Relaxed structures from a DFT study of Be on Cd's site at the I2 stacking fault on (0001) in CdS (P63mc)

They can include metastable forms and reference structures, such as a clean host or a free molecule. Learned potentials proposed many of the starting structures, and made any amorphous part.

A guest at one site (BeCd95S96), relaxed in r2SCAN:
192
Lattice="12.4917 -7.2121 0 0 14.4242 0 -2.082 -1.202 27.0713" pbc="T T T"
Cd 10.409 -3.606 -0.002
Cd 10.412 3.603 0.004
Cd 8.327 7.215 0.004
Cd 2.081 10.817 -0.002
S 0.001 0.001 2.539
S 4.163 -0.001 2.546
S 8.328 0 2.546
S 2.081 3.606 2.546
S 6.247 3.606 2.548
S 4.164 7.212 2.546
S 6.248 -3.61 2.551
S 10.406 -3.606 2.553
S 10.414 3.606 2.557
S -0.002 7.215 2.551
S 8.329 7.215 2.557
S 2.08 10.815 2.553
Cd 10.418 -6.011 3.396
Cd 4.165 -2.405 3.387
Cd 8.325 -2.4 3.395
Cd 2.081 1.201 3.385
Cd 6.246 1.201 3.386
Cd 10.405 1.2 3.399
Cd -0.001 4.809 3.387
Cd 4.163 4.808 3.386
Cd 8.328 4.808 3.391
Cd 2.085 8.409 3.396
Cd 6.242 8.411 3.399
Cd 0.003 12.027 3.396
S 4.164 -2.403 5.941
S 2.085 1.204 5.937
S 6.242 1.204 5.937
S 0.001 4.807 5.94
S 4.164 4.804 5.937
S 8.326 4.807 5.943
S 10.427 -6.013 5.95
S 8.322 -2.389 5.95
S 10.394 1.198 5.952
S 2.092 8.401 5.95
S 6.235 8.402 5.952
S 0.006 12.036 5.95
Cd 6.245 -3.612 6.773
Cd 10.404 -3.602 6.771
Cd 0.02 0.012 6.824
Cd 4.164 0.004 6.781
Cd 8.307 0.011 6.823
Cd 2.085 3.604 6.781
Cd 6.242 3.604 6.782
Cd 10.416 3.61 6.772
Cd -0.006 7.215 6.773
Cd 4.163 7.189 6.823
Cd 8.334 7.215 6.772
Cd 2.082 10.811 6.771
S 6.244 -3.631 9.324
S 10.39 -3.592 9.323
S 4.164 -0.008 9.333
S 2.075 3.61 9.333
S 6.252 3.61 9.333
S 10.43 3.62 9.324
S -0.022 7.222 9.324
S 8.35 7.223 9.324
S 2.084 10.793 9.323
S 0.061 0.035 9.382
S 8.267 0.035 9.382
S 4.164 7.142 9.382
Cd 4.164 -2.42 10.144
Cd -0.013 4.815 10.144
Cd 8.341 4.816 10.144
Cd 10.431 -5.997 10.164
Cd 8.306 -2.392 10.164
Cd 10.389 1.215 10.163
Cd 2.081 8.389 10.164
Cd 6.247 8.389 10.163
Cd 0.022 12.032 10.164
Cd 2.147 1.24 10.257
Cd 6.18 1.239 10.256
Cd 4.164 4.733 10.256
S 10.471 -5.979 12.715
S 4.164 -2.412 12.692
S 8.27 -2.367 12.715
S 10.349 1.233 12.715
S -0.007 4.812 12.692
S 8.335 4.812 12.692
S 2.085 8.346 12.715
S 6.243 8.346 12.715
S 0.058 12.057 12.715
S 2.375 1.371 12.82
S 5.953 1.371 12.82
S 4.164 4.471 12.82
Cd 8.328 -4.808 13.513
Cd 10.393 -1.192 13.517
Cd 2.142 -1.103 13.525
Cd 6.186 -1.102 13.525
Cd 0.117 2.407 13.525
Be 4.164 2.405 13.541
Cd 8.211 2.407 13.525
Cd 2.138 5.908 13.525
Cd 6.19 5.908 13.525
Cd 10.426 6.02 13.517
Cd 0 9.616 13.513
Cd 4.164 9.597 13.517
S 4.164 2.404 15.721
S 8.328 -4.808 16.067
S 2.081 -1.188 16.071
S 6.247 -1.188 16.071
S 10.416 -1.205 16.068
S 0.011 2.396 16.071
S 8.317 2.396 16.071
S 2.094 6.005 16.071
S 6.233 6.005 16.071
S 10.404 6.007 16.068
S 0 9.616 16.067
S 4.164 9.623 16.068
Cd 4.164 0.073 16.813
Cd 2.145 3.57 16.813
Cd 6.183 3.57 16.812
Cd 6.246 -3.597 16.901
Cd 10.417 -3.611 16.9
Cd -0.01 -0.006 16.912
Cd 8.337 -0.006 16.912
Cd 10.402 3.602 16.901
Cd 0.008 7.208 16.901
Cd 4.164 7.223 16.912
Cd 8.32 7.208 16.901
Cd 2.082 10.827 16.9
S 4.164 0.029 19.38
S 2.108 3.591 19.38
S 6.221 3.591 19.379
S 6.245 -3.602 19.452
S 10.414 -3.608 19.451
S -0.002 -0.001 19.459
S 8.33 -0.001 19.458
S 10.406 3.604 19.452
S 0.004 7.209 19.452
S 4.164 7.214 19.458
S 8.324 7.209 19.452
S 2.082 10.822 19.451
Cd 8.328 -4.808 20.288
Cd 2.102 -1.188 20.261
Cd 6.226 -1.187 20.262
Cd 10.413 -1.204 20.292
Cd 0.022 2.414 20.261
Cd 4.164 2.404 20.299
Cd 8.305 2.414 20.262
Cd 2.085 5.985 20.262
Cd 6.243 5.985 20.262
Cd 10.406 6.008 20.292
Cd 0 9.616 20.288
Cd 4.164 9.619 20.292
S 8.328 -4.808 22.84
S 2.089 -1.199 22.819
S 6.24 -1.198 22.819
S 10.409 -1.202 22.842
S 0.006 2.409 22.819
S 4.165 2.405 22.84
S 8.32 2.408 22.819
S 2.082 6.003 22.82
S 6.246 6.001 22.819
S 10.409 6.01 22.843
S 0 9.616 22.84
S 4.164 9.615 22.842
Cd 6.246 -3.6 23.672
Cd 10.415 -3.609 23.673
Cd 0.007 0.004 23.66
Cd 4.164 -0.002 23.679
Cd 8.322 0.005 23.664
Cd 2.08 3.607 23.679
Cd 6.249 3.608 23.684
Cd 10.404 3.601 23.672
Cd 0.006 7.209 23.672
Cd 4.165 7.204 23.664
Cd 8.321 7.209 23.672
Cd 2.082 10.824 23.673
S 6.246 -3.605 26.226
S 10.409 -3.606 26.227
S 0.002 0.001 26.216
S 4.164 0 26.229
S 8.327 0.002 26.22
S 2.082 3.606 26.229
S 6.248 3.607 26.234
S 10.408 3.603 26.226
S 0.001 7.211 26.226
S 4.166 7.211 26.22
S 8.324 7.212 26.226
S 2.082 10.818 26.227
Cd -2.081 -1.202 27.056
Cd 2.079 -1.202 27.066
Cd 6.249 -1.202 27.065
Cd 10.408 -1.201 27.067
Cd -0.001 2.402 27.066
Cd 4.165 2.404 27.068
Cd 2.084 6.012 27.065
Cd 4.165 9.614 27.067

A guest at one site (BeCd95S96), relaxed in r2SCAN:
192
Lattice="12.4917 -7.2121 0 0 14.4242 0 -2.082 -1.202 27.0713" pbc="T T T"
Cd 6.244 -3.606 0.014
Cd 10.412 -3.609 0.019
Cd 8.327 0.002 0.014
Cd 6.243 3.604 0.023
Cd 10.414 3.606 0.014
Cd 0 7.21 0.014
Cd 4.165 7.21 0.013
Cd 8.33 7.215 0.014
Cd 2.081 10.821 0.019
S -0.006 -0.004 2.536
S 4.171 -0.004 2.539
S 2.083 3.613 2.539
S 6.237 -3.604 2.568
S 10.416 -3.61 2.574
S 8.322 0.007 2.568
S 6.24 3.602 2.577
S 10.42 3.608 2.568
S -0.002 7.203 2.568
S 4.167 7.203 2.568
S 8.335 7.22 2.568
S 2.082 10.825 2.574
Cd 2.082 1.202 3.339
Cd 10.425 -6.016 3.422
Cd 4.162 -2.389 3.421
Cd 8.327 -2.403 3.391
Cd 6.233 1.196 3.423
Cd 10.41 1.202 3.404
Cd 0.012 4.799 3.422
Cd 4.152 4.799 3.423
Cd 8.33 4.809 3.391
Cd 2.082 8.412 3.391
Cd 6.246 8.414 3.404
Cd 0.003 12.035 3.422
S 8.332 -2.406 5.944
S 2.083 1.202 5.881
S 8.326 4.806 5.943
S 2.083 8.417 5.944
S 10.447 -6.031 5.977
S 4.164 -2.362 5.977
S 6.21 1.181 5.978
S 10.411 1.202 5.959
S 0.037 4.787 5.977
S 4.129 4.787 5.978
S 6.247 8.414 5.959
S 0.002 12.062 5.977
Cd 6.242 -3.597 6.784
Cd 10.416 -3.609 6.767
Cd 8.319 0 6.784
Cd 6.242 3.603 6.767
Cd 10.416 3.615 6.784
Cd 0.006 7.203 6.784
Cd 4.16 7.204 6.784
Cd 8.339 7.212 6.784
Cd 2.083 10.824 6.767
Cd 0.064 0.036 6.868
Cd 4.102 0.036 6.868
Cd 2.083 3.534 6.868
S 6.195 -3.567 9.333
S 10.405 -3.603 9.315
S 8.269 0.026 9.334
S 6.253 3.61 9.315
S 10.464 3.645 9.334
S 0.009 7.147 9.334
S 4.158 7.147 9.334
S 8.39 7.238 9.334
S 2.083 10.811 9.315
S 0.295 0.169 9.429
S 3.872 0.169 9.429
S 2.083 3.267 9.429
Cd 10.527 -6.011 10.134
Cd 8.316 -2.397 10.14
Cd 4.108 -2.303 10.134
Be 2.084 1.202 10.149
Cd 6.131 1.201 10.134
Cd 10.411 1.202 10.123
Cd 0.06 4.708 10.134
Cd 4.106 4.708 10.134
Cd 8.342 4.815 10.14
Cd 2.083 8.399 10.14
Cd 6.247 8.414 10.123
Cd 0.059 12.121 10.134
S 2.083 1.202 12.328
S 10.423 -6.022 12.682
S 4.169 -2.388 12.682
S 8.337 -2.409 12.69
S 6.235 1.19 12.681
S 10.411 1.202 12.677
S 0.017 4.803 12.682
S 4.149 4.803 12.681
S 8.32 4.803 12.69
S 2.083 8.424 12.69
S 6.247 8.414 12.677
S -0.003 12.037 12.682
Cd 2.083 -1.13 13.419
Cd 0.063 2.368 13.419
Cd 4.102 2.368 13.419
Cd 8.338 -4.818 13.513
Cd 6.257 -1.208 13.529
Cd 10.424 -1.205 13.512
Cd 8.32 2.394 13.512
Cd 2.083 6.022 13.529
Cd 6.233 6.007 13.512
Cd 10.4 6.004 13.529
Cd -0.003 9.629 13.513
Cd 4.169 9.629 13.512
S 2.082 -1.171 15.986
S 0.028 2.388 15.986
S 4.137 2.388 15.986
S 8.337 -4.816 16.065
S 6.25 -1.204 16.076
S 10.42 -1.206 16.064
S 8.32 2.396 16.065
S 2.082 6.015 16.076
S 6.235 6.007 16.065
S 10.405 6.007 16.077
S -0.002 9.627 16.065
S 4.166 9.627 16.065
Cd 6.257 -3.61 16.909
Cd 10.442 -3.625 16.869
Cd 0.006 0.003 16.886
Cd 4.158 0.003 16.886
Cd 8.337 -0.008 16.91
Cd 2.082 3.599 16.886
Cd 6.214 3.587 16.868
Cd 10.399 3.601 16.91
Cd 0.002 7.223 16.909
Cd 4.162 7.223 16.91
Cd 8.318 7.204 16.91
Cd 2.082 10.855 16.869
S 10.419 -3.611 19.429
S 0.003 0.002 19.438
S 4.162 0.002 19.439
S 2.082 3.604 19.439
S 6.236 3.601 19.428
S 2.082 10.829 19.429
S 6.248 -3.607 19.459
S 8.33 -0.003 19.461
S 10.405 3.604 19.461
S 0 7.214 19.459
S 4.163 7.216 19.461
S 8.323 7.209 19.461
Cd 8.336 -4.805 20.286
Cd 2.082 -1.199 20.29
Cd 6.242 -1.201 20.29
Cd 10.413 -1.211 20.29
Cd 0.002 2.403 20.29
Cd 4.162 2.403 20.29
Cd 8.316 2.405 20.29
Cd 2.081 6.006 20.29
Cd 6.241 5.999 20.29
Cd 10.413 6.012 20.286
Cd 0.007 9.622 20.286
Cd 4.158 9.624 20.29
S 8.328 -4.805 22.84
S 2.084 -1.202 22.841
S 6.246 -1.203 22.844
S 10.411 -1.202 22.844
S 0.001 2.406 22.841
S 4.166 2.405 22.841
S 8.322 2.404 22.844
S 2.081 6.01 22.844
S 6.243 6.005 22.844
S 10.41 6.01 22.84
S 0.002 9.615 22.84
S 4.164 9.617 22.844
Cd 6.246 -3.606 23.69
Cd 10.408 -3.606 23.684
Cd 0 0 23.679
Cd 4.166 0.002 23.683
Cd 8.328 0 23.686
Cd 2.084 3.607 23.682
Cd 6.244 3.605 23.698
Cd 10.409 3.603 23.676
Cd 0 7.213 23.69
Cd 4.163 7.212 23.686
Cd 8.325 7.213 23.676
Cd 2.081 10.817 23.684
S 6.247 -3.607 26.246
S 10.405 -3.605 26.235
S 0 0 26.231
S 4.168 0.004 26.235
S 8.328 0 26.241
S 2.088 3.608 26.234
S 10.411 3.6 26.23
S 0 7.213 26.246
S 4.164 7.212 26.241
S 8.323 7.216 26.23
S 2.081 10.813 26.235
S 6.244 3.605 26.251
Cd 2.087 -1.204 27.06
Cd 0.001 2.409 27.06
Cd 10.404 6.007 27.057

A guest at one site (BeCd95S96), relaxed in r2SCAN:
192
Lattice="12.4917 -7.2121 0 0 14.4242 0 -2.082 -1.202 27.0713" pbc="T T T"
S 6.243 -3.605 2.535
S 10.411 -3.607 2.531
S 0.001 0 2.546
S 4.165 0.001 2.544
S 8.327 0.001 2.541
S 2.084 3.606 2.544
S 6.246 3.606 2.53
S 10.414 3.606 2.536
S 0 7.208 2.535
S 4.165 7.209 2.541
S 8.33 7.214 2.536
S 2.082 10.819 2.531
Cd 10.409 -6.008 3.383
Cd 4.162 -2.406 3.38
Cd 8.328 -2.407 3.375
Cd 2.083 1.202 3.385
Cd 6.246 1.206 3.384
Cd 10.413 1.202 3.377
Cd -0.002 4.806 3.38
Cd 4.168 4.805 3.384
Cd 8.329 4.808 3.371
Cd 2.08 8.415 3.375
Cd 6.248 8.416 3.377
Cd 0.002 12.017 3.383
S 10.409 -6.009 5.935
S 4.16 -2.402 5.932
S 8.326 -2.41 5.93
S 2.084 1.202 5.937
S 6.244 1.208 5.936
S 10.416 1.202 5.932
S 0 4.803 5.932
S 4.168 4.803 5.936
S 8.332 4.81 5.925
S 2.077 8.414 5.93
S 6.249 8.419 5.932
S 0.001 12.018 5.935
Cd 6.239 -3.602 6.781
Cd 10.41 -3.605 6.779
Cd 0 0 6.771
Cd 4.165 -0.001 6.779
Cd 8.33 -0.001 6.757
Cd 2.082 3.607 6.779
Cd 6.257 3.612 6.784
Cd 10.408 3.606 6.776
Cd 0.001 7.203 6.781
Cd 4.164 7.213 6.757
Cd 8.328 7.21 6.776
Cd 2.083 10.817 6.779
S 6.222 -3.592 9.335
S 10.407 -3.606 9.332
S 0.001 0 9.324
S 4.167 0.003 9.332
S 8.329 0 9.308
S 2.086 3.606 9.332
S 6.272 3.621 9.338
S 10.412 3.603 9.33
S 0.001 7.183 9.335
S 4.164 7.212 9.308
S 8.326 7.215 9.33
S 2.081 10.815 9.332
Cd 10.412 -6.012 10.165
Cd 4.142 -2.391 10.205
Cd 8.318 -2.4 10.152
Cd 2.081 1.201 10.166
Cd 6.255 1.209 10.152
Cd 10.412 1.192 10.151
Cd 0 4.782 10.205
Cd 4.175 4.812 10.152
Cd 8.352 4.822 10.205
Cd 2.081 8.403 10.152
Cd 6.239 8.421 10.151
Cd 0 12.022 10.165
S 10.404 -6.007 12.718
S 8.305 -2.391 12.704
S 2.089 1.206 12.719
S 6.269 1.216 12.704
S 10.411 1.176 12.703
S 4.187 4.821 12.704
S 2.082 8.388 12.704
S 6.224 8.428 12.703
S 0.001 12.013 12.718
S 4.105 -2.37 12.765
S 0 4.74 12.765
S 8.388 4.843 12.765
Cd 8.313 -4.799 13.524
Cd 4.18 2.413 13.524
Cd 0.001 9.599 13.524
Cd 2.019 -1.166 13.643
Cd 6.225 -1.188 13.552
Cd 10.409 -1.227 13.551
Cd 0 2.331 13.643
Cd 8.351 2.416 13.551
Cd 2.084 5.984 13.552
Cd 6.268 6.024 13.551
Cd 10.474 6.047 13.644
Cd 4.142 9.628 13.551
S 8.315 -4.8 16.071
S 10.412 -1.273 16.102
S 6.183 -1.168 16.103
S 4.177 2.412 16.071
S 8.389 2.442 16.103
S 2.08 5.939 16.103
S 6.309 6.044 16.103
S 0 9.601 16.071
S 4.104 9.654 16.102
S 1.79 -1.033 16.207
S 0 2.067 16.207
S 10.702 6.179 16.207
Cd 10.459 -3.712 16.912
Cd 6.226 -3.595 16.905
Be 0 0 16.93
Cd 4.047 0.011 16.912
Cd 8.328 0 16.902
Cd 2.033 3.499 16.912
Cd 6.266 3.618 16.905
Cd 10.478 3.702 16.913
Cd 0 7.189 16.905
Cd 4.164 7.212 16.902
Cd 8.445 7.223 16.913
Cd 2.015 10.914 16.913
S 0 0 19.114
S 6.244 -3.605 19.455
S 10.414 -3.617 19.458
S 4.152 0.002 19.458
S 8.328 0 19.455
S 2.078 3.595 19.457
S 6.248 3.607 19.455
S 10.417 3.615 19.458
S 0 7.21 19.455
S 4.164 7.212 19.455
S 8.34 7.214 19.458
S 2.075 10.827 19.458
Cd 2.018 -1.165 20.203
Cd 0 2.33 20.203
Cd 10.474 6.047 20.203
Cd 8.325 -4.806 20.289
Cd 6.24 -1.2 20.284
Cd 10.411 -1.208 20.284
Cd 4.167 2.406 20.289
Cd 8.333 2.408 20.284
Cd 2.081 6.004 20.284
Cd 6.252 6.012 20.284
Cd 0 9.612 20.289
Cd 4.16 9.62 20.284
S 8.327 -4.807 22.837
S 2.057 -1.187 22.768
S 6.242 -1.201 22.835
S 10.411 -1.206 22.836
S 0 2.374 22.768
S 4.165 2.404 22.837
S 8.331 2.406 22.836
S 2.082 6.006 22.835
S 6.25 6.012 22.836
S 10.436 6.025 22.768
S 0 9.614 22.837
S 4.161 9.619 22.836
Cd 10.429 -3.621 23.645
Cd 4.143 -0.009 23.646
Cd 2.064 3.592 23.646
Cd 10.413 3.629 23.646
Cd 8.35 7.203 23.645
Cd 2.079 10.841 23.645
Cd 6.245 -3.605 23.674
Cd 0 0 23.687
Cd 8.328 -0.001 23.671
Cd 6.248 3.607 23.673
Cd 0.001 7.21 23.674
Cd 4.164 7.212 23.671
S 6.247 -3.606 26.225
S 10.417 -3.611 26.203
S 0 0 26.227
S 4.158 -0.005 26.203
S 8.328 -0.001 26.223
S 2.076 3.602 26.203
S 6.246 3.605 26.224
S 10.41 3.614 26.203
S 0.001 7.213 26.225
S 4.164 7.211 26.223
S 8.336 7.208 26.203
S 2.082 10.826 26.203
Cd 8.335 -4.812 27.047
Cd 4.158 2.4 27.046
Cd 0 9.623 27.047
Cd 2.085 -1.203 27.065
Cd 6.241 -1.199 27.058
Cd 0.001 2.406 27.065
Cd 8.334 2.407 27.054
Cd -2.082 6.003 27.053
Cd 2.083 6.003 27.058
Cd 6.252 6.014 27.054
Cd 10.408 6.008 27.067
Cd 4.159 9.619 27.053

A guest at one site (BeCd95S96), relaxed in r2SCAN:
192
Lattice="12.4917 -7.2121 0 0 14.4242 0 -2.082 -1.202 27.0713" pbc="T T T"
S 6.243 -3.603 2.531
S 10.41 -3.605 2.532
S 0.027 0.015 2.463
S 4.139 0.015 2.462
S 8.324 0.002 2.53
S 2.083 3.577 2.462
S 6.247 3.607 2.531
S 10.414 3.609 2.531
S 0.001 7.208 2.531
S 4.164 7.208 2.53
S 8.332 7.214 2.531
S 2.083 10.817 2.532
Cd 10.432 -6.019 3.34
Cd 4.162 -2.38 3.341
Cd 6.225 1.193 3.34
Cd 0.019 4.794 3.341
Cd 4.146 4.794 3.34
Cd 0.004 12.044 3.34
Cd 8.327 -2.402 3.367
Cd 2.083 1.202 3.382
Cd 10.41 1.202 3.366
Cd 8.329 4.809 3.367
Cd 2.083 8.413 3.367
Cd 6.246 8.414 3.366
S 10.417 -6.013 5.898
S 4.165 -2.396 5.898
S 8.329 -2.403 5.919
S 2.083 1.203 5.922
S 6.241 1.198 5.898
S 10.409 1.201 5.918
S 0.008 4.805 5.898
S 4.158 4.806 5.898
S 8.326 4.807 5.919
S 2.084 8.415 5.919
S 6.245 8.414 5.918
S 0.001 12.028 5.898
Cd 6.242 -3.603 6.749
Cd 10.417 -3.609 6.741
Cd 6.239 3.602 6.742
Cd 10.415 3.608 6.748
Cd 0.001 7.207 6.749
Cd 8.333 7.215 6.748
Cd 2.083 10.825 6.741
Cd -0.002 -0.001 6.759
Cd 4.168 -0.001 6.76
Cd 8.323 0.003 6.754
Cd 2.083 3.61 6.76
Cd 4.164 7.206 6.754
S 6.248 -3.607 9.303
S 10.411 -3.604 9.297
S 0.001 0 9.309
S 4.167 -0.001 9.31
S 8.327 0.002 9.309
S 2.083 3.609 9.31
S 6.242 3.603 9.298
S 10.411 3.605 9.302
S 0 7.214 9.303
S 4.165 7.21 9.309
S 8.328 7.213 9.302
S 2.085 10.818 9.297
Cd 10.408 -6.006 10.14
Cd 4.167 -2.408 10.143
Cd 8.329 -2.405 10.145
Cd 2.085 1.203 10.142
Cd 10.411 1.203 10.147
Cd -0.002 4.812 10.142
Cd 8.325 4.806 10.134
Cd 2.083 8.415 10.145
Cd 6.247 8.414 10.147
Cd 0.003 12.016 10.14
Cd 6.247 1.205 10.154
Cd 4.167 4.807 10.154
S 10.407 -6.008 12.693
S 4.171 -2.409 12.695
S 8.327 -2.406 12.702
S 2.085 1.204 12.695
S 6.246 1.205 12.708
S 10.413 1.201 12.704
S 0 4.816 12.695
S 4.167 4.806 12.708
S 8.322 4.804 12.689
S 2.08 8.414 12.702
S 6.247 8.417 12.704
S 0.001 12.016 12.693
Cd 2.087 -1.205 13.523
Cd 6.246 -1.2 13.548
Cd 10.407 -1.204 13.548
Cd 0 2.409 13.523
Cd 8.333 2.405 13.548
Cd 2.084 6.009 13.547
Cd 6.25 6.013 13.548
Cd 10.405 6.007 13.519
Cd 4.161 9.614 13.548
Cd 8.33 -4.809 13.554
Cd 4.162 2.403 13.558
Cd 0.001 9.618 13.554
S 8.334 -4.811 16.11
S 2.087 -1.205 16.074
S 6.24 -1.196 16.103
S 10.407 -1.21 16.103
S 0 2.41 16.074
S 4.158 2.401 16.113
S 8.337 2.407 16.103
S 2.085 6.002 16.103
S 6.253 6.017 16.103
S 10.405 6.007 16.071
S 0 9.623 16.11
S 4.155 9.618 16.103
Cd 6.244 -3.605 16.931
Cd 0 0 16.881
Cd 8.328 0 16.943
Cd 6.248 3.607 16.931
Cd 0 7.21 16.931
Cd 4.164 7.212 16.943
Cd 10.422 -3.615 16.959
Cd 4.15 -0.007 16.96
Cd 2.069 3.598 16.96
Cd 10.412 3.622 16.959
Cd 8.343 7.206 16.959
Cd 2.081 10.833 16.959
S 0 0 19.423
S 6.246 -3.606 19.483
S 10.447 -3.627 19.515
S 4.127 -0.021 19.515
S 8.328 0 19.498
S 2.045 3.585 19.515
S 6.246 3.606 19.483
S 10.41 3.649 19.514
S 0 7.213 19.483
S 4.164 7.212 19.498
S 8.365 7.191 19.514
S 2.082 10.861 19.515
Cd 8.333 -4.811 20.298
Cd 6.236 -1.201 20.324
Cd 10.414 -1.212 20.324
Cd 4.159 2.401 20.298
Cd 8.335 2.413 20.324
Cd 2.078 6 20.324
Cd 6.257 6.012 20.324
Cd 0 9.622 20.298
Cd 4.158 9.624 20.324
Cd 2.02 -1.166 20.408
Cd 0 2.333 20.408
Cd 10.471 6.046 20.409
S 8.317 -4.801 22.846
S 4.176 2.411 22.846
S 0 9.603 22.846
S 10.416 -1.271 22.874
S 6.184 -1.172 22.874
S 8.386 2.444 22.874
S 2.077 5.941 22.874
S 6.309 6.04 22.874
S 4.107 9.656 22.874
S 1.789 -1.033 22.969
S 0.001 2.065 22.969
S 10.704 6.18 22.969
Cd 10.461 -3.712 23.676
Cd 6.23 -3.597 23.676
Be 0.001 0 23.692
Cd 4.047 0.009 23.675
Cd 8.328 0 23.666
Cd 2.031 3.5 23.675
Cd 6.263 3.616 23.676
Cd 10.476 3.703 23.676
Cd 0 7.193 23.676
Cd 4.164 7.212 23.666
Cd 8.446 7.221 23.676
Cd 2.017 10.915 23.676
S 0 0 25.877
S 6.245 -3.605 26.225
S 10.415 -3.617 26.222
S 4.152 0.001 26.222
S 8.328 0 26.219
S 2.077 3.595 26.222
S 6.247 3.607 26.225
S 10.417 3.616 26.222
S 0 7.211 26.225
S 4.164 7.212 26.219
S 8.34 7.213 26.222
S 2.076 10.828 26.222
Cd -2.017 -1.164 26.969
Cd 2.018 -1.165 26.969
Cd 6.24 -1.199 27.05
Cd 0 2.33 26.969
Cd 2.082 6.004 27.05
Cd 4.159 -4.804 27.05
Cd 8.327 -4.807 27.054
Cd 4.165 2.405 27.054
Cd 8.333 2.408 27.051
Cd -2.081 6.004 27.051
Cd 6.252 6.013 27.051
Cd 0 9.615 27.054
